Relaxed structures from a DFT study of the aqueous cleavage of the Si-O bond of SiH2(SiH3)-OH (a cluster model of silicon) by HF; 3 further explicit waters

They can include metastable forms and fragments. Learned potentials proposed many of the starting structures.

The reactants' complex (1 F, 13 H, 4 O and 2 Si atoms, singlet), relaxed in B3LYP-D4 in a continuum of water:
20
pbc="F F F"
Si 1.874 -0.925 -1.063
Si 1.623 -0.926 1.277
O 0.316 -0.007 1.747
F -1.143 1.893 -1.677
O 0.112 2.42 0.686
O -2.142 -0.283 -1.511
O -2.153 -0.981 1.053
H 3.072 -1.72 -1.449
H 2.047 0.462 -1.569
H 0.682 -1.52 -1.724
H 1.359 -2.296 1.781
H 2.871 -0.423 1.915
H 0.261 0.923 1.378
H 0.979 2.814 0.501
H -2.844 -0.538 1.57
H -0.301 2.284 -0.196
H -2.169 -0.56 -0.546
H -1.585 -0.943 -1.955
H -1.298 -0.623 1.395
H -1.562 0.949 -1.612

The products' complex (1 F, 13 H, 4 O and 2 Si atoms, singlet), relaxed in B3LYP-D4 in a continuum of water:
20
pbc="F F F"
Si -2.467 0.339 -1.587
Si -0.172 0.626 -1.982
O -0.132 -1.131 -0.159
F -0.098 1.799 -3.163
O -0.764 -0.047 2.219
O 1.899 0.39 2.718
O 2.552 -1.124 0.507
H -2.857 -1.081 -1.79
H -3.276 1.18 -2.511
H -2.802 0.728 -0.193
H 0.524 -0.507 -2.626
H 0.601 1.246 -0.885
H -0.567 -1.986 -0.3
H 1.627 -1.193 0.172
H -1.226 0.792 2.072
H -0.457 -0.789 0.719
H 0.162 0.204 2.466
H 2.184 1.307 2.59
H 3.038 -0.657 -0.189
H 2.232 -0.096 1.923

An intermediate (1 F, 13 H, 4 O and 2 Si atoms, singlet), relaxed in B3LYP-D4 in a continuum of water:
20
pbc="F F F"
Si 1.235 0.542 -2.682
Si -0.864 0.563 -1.606
O -0.254 -0.76 -0.403
F -1.474 1.865 -2.644
O -1.756 -1.053 1.738
O 0.001 -0.06 3.192
O 1.617 -0.026 1.299
H 2.272 1.178 -1.815
H 1.284 1.252 -3.993
H 1.711 -0.853 -2.926
H -1.078 1.41 -0.401
H -1.946 -0.347 -2.079
H -0.066 -1.616 -0.816
H 1.922 0.861 1.053
H -2.545 -0.496 1.645
H -1.252 -0.975 0.865
H -0.817 -0.486 2.657
H 0.767 -0.003 2.455
H 0.964 -0.305 0.58
H 0.281 -0.691 3.879

An intermediate (1 F, 13 H, 4 O and 2 Si atoms, singlet), relaxed in B3LYP-D4 in a continuum of water:
20
pbc="F F F"
Si -0.239 -0.871 -1.826
Si -1.42 1.156 -1.692
O -0.486 1.334 0.332
F -2.194 1.142 -3.202
O 1.801 -1.111 1.949
O -0.978 -0.759 2.066
O 2.227 1.206 0.538
H 1.227 -0.63 -1.747
H -0.609 -1.773 -0.702
H -0.515 -1.593 -3.099
H -0.666 2.416 -1.864
H -2.632 1.202 -0.846
H 2.608 0.997 -0.329
H -0.734 0.626 0.972
H 1.992 -1.921 1.453
H 0.82 -1.077 2.014
H -1.373 -0.586 2.935
H -1.518 -1.466 1.676
H 2.184 0.338 1.013
H 0.507 1.367 0.36
